Relaxed structures: MgS/ZnSe0.625Te0.375 on GaAs(001)

Each layer is strained to the substrate's lattice, and an alloy is one quasirandom cell.

Bulk ZnSe0.625Te0.375, strained in its (001) plane (ZnSe0.625Te0.375), relaxed in r2SCAN+rVV10:
{"group": "Pm", "cell": {"a": 7.992, "b": 7.992, "c": 11.979, "beta": 90.0}, "sites": [["Se", "1a", 0.2427, 0, 0.432], ["Se", "1b", 0.2453, 0.5, 0.4334], ["Se", "1b", 0.2471, 0.5, 0.9422], ["Se", "1b", 0.7562, 0.5, 0.4329], ["Se", "2c", 0.0041, 0.2547, 0.1917], ["Se", "2c", 0.0052, 0.2538, 0.683], ["Se", "2c", 0.496, 0.2546, 0.1927], ["Te", "1a", 0.2473, 0, 0.9423], ["Te", "1a", 0.7522, 0, 0.9425], ["Te", "1a", 0.7541, 0, 0.4332], ["Te", "1b", 0.7521, 0.5, 0.9413], ["Te", "2c", 0.4962, 0.2538, 0.6828], ["Zn", "1a", 0.0001, 0, 0.0801], ["Zn", "1a", 0.0115, 0, 0.5671], ["Zn", "1a", 0.4852, 0, 0.5517], ["Zn", "1a", 0.4992, 0, 0.0781], ["Zn", "1b", 0.0012, 0.5, 0.5592], ["Zn", "1b", 0.0114, 0.5, 0.0699], ["Zn", "1b", 0.4879, 0.5, 0.0683], ["Zn", "1b", 0.5011, 0.5, 0.5435], ["Zn", "2c", 0.2394, 0.2622, 0.815], ["Zn", "2c", 0.248, 0.2513, 0.3145], ["Zn", "2c", 0.752, 0.2621, 0.3061], ["Zn", "2c", 0.762, 0.2495, 0.8053]]}

A superlattice of the two layers (24 Mg, 24 S, 17 Se, 7 Te and 24 Zn atoms), relaxed in r2SCAN:
96
Lattice="7.9917 0 0 0 7.9917 0 0 0 34.9042" pbc="T T T"
Mg 0 0.001 0.628
Mg 0 3.994 0.642
Mg 3.996 0.092 0.726
Mg 3.996 3.901 0.74
S 1.973 0.015 2.101
S 6.018 0.015 2.101
S 1.973 3.979 2.111
S 6.018 3.979 2.111
Mg 1.976 1.995 3.542
Mg 6.015 1.995 3.542
Mg 1.994 5.996 3.509
Mg 5.997 5.996 3.509
S 3.996 1.996 4.931
S 0 5.994 4.933
S 3.996 5.994 4.922
S 0 1.996 4.971
Mg 3.996 3.998 6.347
Mg 3.996 7.989 6.348
Mg 0 4.006 6.364
Mg 0 7.981 6.365
S 2.002 3.998 7.77
S 5.989 3.998 7.77
S 2.002 7.989 7.77
S 5.989 7.989 7.77
Mg 1.998 1.998 9.185
Mg 5.993 1.998 9.185
Mg 1.999 5.994 9.189
Mg 5.993 5.994 9.189
S 0 1.997 10.6
S 3.996 1.997 10.6
S 0 5.996 10.601
S 3.996 5.996 10.599
Mg 0 0 12.024
Mg 0 3.996 12.018
Mg 3.996 3.998 12.012
Mg 3.996 7.99 12.018
S 2.001 4 13.426
S 5.99 4 13.426
S 2.001 7.988 13.435
S 5.991 7.988 13.435
Mg 2.011 2.003 14.838
Mg 5.981 2.003 14.838
Mg 2.001 5.99 14.855
Mg 5.991 5.99 14.855
S 0 2.006 16.222
S 3.996 2.007 16.264
S 0 5.986 16.258
S 3.996 5.987 16.271
Zn 0 0.019 17.499
Zn 3.996 0.001 17.538
Zn 0 3.975 17.53
Zn 3.996 3.996 17.569
Se 1.981 0.022 18.935
Se 6.011 0.022 18.935
Se 1.981 3.979 18.981
Se 6.011 3.979 18.981
Zn 1.92 6.019 20.343
Zn 6.072 6.019 20.343
Zn 1.989 1.977 20.421
Zn 6.002 1.977 20.421
Se 3.996 1.935 21.85
Se 0 1.963 21.858
Se 0 6.049 21.854
Te 3.996 6.024 21.894
Zn 0 4.01 23.2
Zn 3.996 3.864 23.31
Zn 0 0.013 23.384
Zn 3.996 0.094 23.496
Se 1.965 0.042 24.888
Se 6.027 0.042 24.888
Te 1.965 3.964 24.887
Te 6.027 3.964 24.887
Zn 2.006 6.09 26.369
Zn 5.986 6.09 26.369
Zn 1.902 1.912 26.483
Zn 6.09 1.912 26.483
Se 0 1.96 28.019
Te 3.996 1.964 28.021
Te 0 6.021 28.008
Te 3.996 6.021 28.027
Zn 0 3.896 29.519
Zn 0 0.089 29.586
Zn 3.996 3.986 29.642
Zn 3.996 0.001 29.705
Se 1.958 3.958 31.016
Se 6.033 3.958 31.016
Se 1.959 0.034 31.063
Se 6.033 0.034 31.063
Zn 1.89 5.979 32.411
Zn 6.102 5.979 32.411
Zn 1.99 2.011 32.526
Zn 6.002 2.011 32.526
Te 3.996 5.985 33.918
Se 0 2.004 33.965
Se 3.996 2.003 33.952
Se 0 5.986 33.955
